Trigonal MoNbCSn from first principles

MoNbCSn was derived from VNbCSn (P-3m1; itself a constructed crystal) by replacing V by Mo.

Method
We optimised the atoms and lattice with plane-wave r2SCAN in our DFT code, keeping the symmetry. For comparison we relaxed it with PBEsol (our DFT code).

Computing times, on virtual CPUs of a shared AMD EPYC server
Method | k-points | One run
r2SCAN (our DFT code) | 14×14×3 | 57 s on 1 CPU
PBEsol (our DFT code) | 14×14×3 | 35 s on 1 CPU
OFR2 (VASP) | 14×14×3 | not given
r2SCAN+SOC (our DFT code) | 14×14×3 | 2 min on 1 CPU
HSE06 (our DFT code) | 11×11×3 | 36 s on 6 CPUs
One run is the wall time to compute the 8-atom cell from scratch, at fixed geometry with those k-points, plus any analysis of its bands, orbitals and charges, which differs between methods.

The formation energy's elemental references include diamond-cubic C. The resistivity is only the part that phonons cause in a perfect, ordered crystal, by the Boltzmann equation with harmonic phonons and no thermal expansion. In tests, half of 74 compounds measured 1.1 to 2 times r2SCAN's value, or 1.2 to 2.1 times PBEsol's, in part from their defects. A quarter measured more, carbides often several times as much, and a few about a third less than was computed. The mean over directions is the inverse of the mean conductivity, and is near a polycrystal's value.

Structure
{"space_group": "P-3m1 (No. 164)", "abc_angstrom": [3.217, 3.217, 13.648], "angles": [90, 90, 120], "sites": [["C", "1a", 0, 0, 0], ["C", "1b", 0, 0, 0.5], ["Mo", "2d", 0.3333, 0.6667, 0.4216], ["Nb", "2d", 0.3333, 0.6667, 0.0854], ["Sn", "2d", 0.6667, 0.3333, 0.2584]]}

Properties
Formation energy (eV/atom): r2SCAN gives −0.251, PBEsol gives −0.303
Volume per atom (Å³): r2SCAN gives 15.29, PBEsol gives 14.98
Resistivity from phonons at 300 K (mean over directions), in μΩ cm: r2SCAN gives 38.7, PBEsol gives 30.7
Bulk modulus (GPa): PBEsol gives 188

It has no band gap in r2SCAN, and the states at the Fermi level are mainly Mo d and Nb d. It has none in HSE06 either.

Stability
At 0 K, r2SCAN finds no imaginary vibration in a supercell of 400 atoms.